Relaxed point defects in Ni2Pt (I41/amd)

Each is one defect in a periodic cell, named by the atoms that it adds and removes. Nearby atoms may have rearranged, and its site needn't be the most stable one. Unless it was free, the lattice is the bulk crystal's, which may come from another functional.

One Ni vacancy (Ni71Pt36, net moment 75.4 μB), relaxed in r2SCAN:
107
Lattice="10.961 0 0 -5.4805 -5.4805 11.077 0 -21.9221 22.1539" pbc="T T T"
Pt 0 -0.912 0.988
Pt 3.658 -0.914 0.982
Pt 7.303 -0.914 0.982
Ni 0 -2.738 2.777
Ni 3.643 -2.736 2.776
Ni 7.318 -2.736 2.776
Ni 1.822 -2.734 4.568
Ni 5.481 -2.737 4.57
Ni 9.139 -2.734 4.568
Ni 0 -6.416 6.501
Ni 3.635 -6.407 6.513
Ni 7.326 -6.407 6.513
Pt -1.824 -4.567 6.529
Pt 1.824 -4.567 6.529
Pt 5.481 -4.567 6.513
Ni 1.811 -6.405 8.297
Ni 5.481 -6.396 8.302
Ni 9.15 -6.405 8.297
Ni -3.652 -4.567 8.313
Ni 0 -4.567 8.304
Ni 3.652 -4.567 8.313
Pt 1.829 -8.223 10.086
Pt 5.481 -8.221 10.095
Pt 9.132 -8.223 10.086
Ni 0 -6.4 10.108
Ni 3.649 -6.394 10.099
Ni 7.312 -6.394 10.099
Ni 0 -11.867 12.049
Ni 3.654 -11.879 12.047
Ni 7.307 -11.879 12.047
Ni -3.654 -8.217 12.047
Ni 0 -8.228 12.049
Ni 3.654 -8.217 12.047
Pt -1.833 -10.048 12.068
Pt 1.833 -10.048 12.068
Pt 5.481 -10.048 12.058
Ni 0 -13.689 13.845
Ni 0 -10.048 13.843
Ni 3.653 -10.048 13.843
Ni 7.308 -10.048 13.843
Ni 1.838 -11.879 13.853
Ni 5.481 -11.877 13.854
Ni 9.124 -11.879 13.853
Pt 1.831 -13.704 15.63
Pt 5.481 -13.717 15.636
Pt 9.13 -13.704 15.63
Ni 0 -11.877 15.647
Ni 3.659 -11.88 15.645
Ni 7.302 -11.88 15.645
Pt -1.83 -10.048 15.636
Pt 1.83 -10.048 15.636
Pt 5.481 -10.048 15.622
Pt 0 -17.36 17.606
Pt 3.687 -17.313 17.594
Pt 7.274 -17.313 17.594
Ni -1.838 -15.528 17.59
Ni 1.838 -15.528 17.59
Pt 0 -13.696 17.606
Pt 3.687 -13.743 17.594
Pt 7.274 -13.743 17.594
Ni 3.67 -19.171 19.374
Ni 7.291 -19.171 19.374
Ni 1.837 -17.352 19.384
Ni 9.124 -17.352 19.384
Ni 5.481 -17.329 19.382
Ni 0 -15.528 19.376
Ni 3.661 -15.528 19.373
Ni 7.3 -15.528 19.373
Ni -1.837 -13.704 19.384
Ni 1.837 -13.704 19.384
Ni 5.481 -13.727 19.382
Ni 1.831 -19.182 21.176
Ni 5.481 -19.176 21.185
Ni 9.13 -19.182 21.176
Pt 0 -17.355 21.172
Pt 3.652 -17.352 21.163
Pt 7.309 -17.352 21.163
Ni -1.824 -15.528 21.186
Ni 1.824 -15.528 21.186
Ni 5.481 -15.528 21.169
Ni -1.828 -21.009 23.125
Ni 1.828 -21.009 23.125
Ni 5.481 -21.009 23.125
Pt -3.658 -19.181 23.135
Pt 0 -19.184 23.142
Pt 3.658 -19.181 23.135
Ni -1.828 -22.826 24.918
Ni 1.828 -22.826 24.918
Ni 5.481 -22.848 24.922
Ni 0 -21.009 24.929
Ni 3.673 -21.009 24.925
Ni 7.288 -21.009 24.925
Ni -1.828 -19.191 24.918
Ni 1.828 -19.191 24.918
Pt 0 -22.82 26.713
Pt 3.649 -22.833 26.707
Pt 7.312 -22.833 26.707
Ni -1.818 -21.009 26.724
Ni 1.818 -21.009 26.724
Ni 5.481 -21.009 26.721
Ni -3.635 -24.649 28.667
Ni 0 -24.64 28.655
Ni 3.635 -24.649 28.667
Ni 5.481 -24.661 30.456
Pt -1.818 -26.489 32.246
Pt 1.818 -26.489 32.246
Pt 5.481 -26.489 32.231
